Relaxed surfaces of Ti3Au2C2 (R-3m)

Miller indices refer to the conventional cell with roughly a = 3.1 Å, c = 34.5 Å. A slab's termination, or an adsorbate's site, needn't be the most stable one. Unless it was free, the lattice is the bulk crystal's, which may come from another functional.

A (0001) slab (2 Au, 2 C and 3 Ti atoms), relaxed in r2SCAN:
7
Lattice="3.0977 0 0 -1.5488 2.6827 0 0 0 23.6929" pbc="T T F"
Au 0 0 7.402
Ti 0 1.788 9.507
C 1.549 0.894 10.551
Ti 0 0 11.846
C 0 1.788 13.142
Ti 1.549 0.894 14.186
Au 0 0 16.291
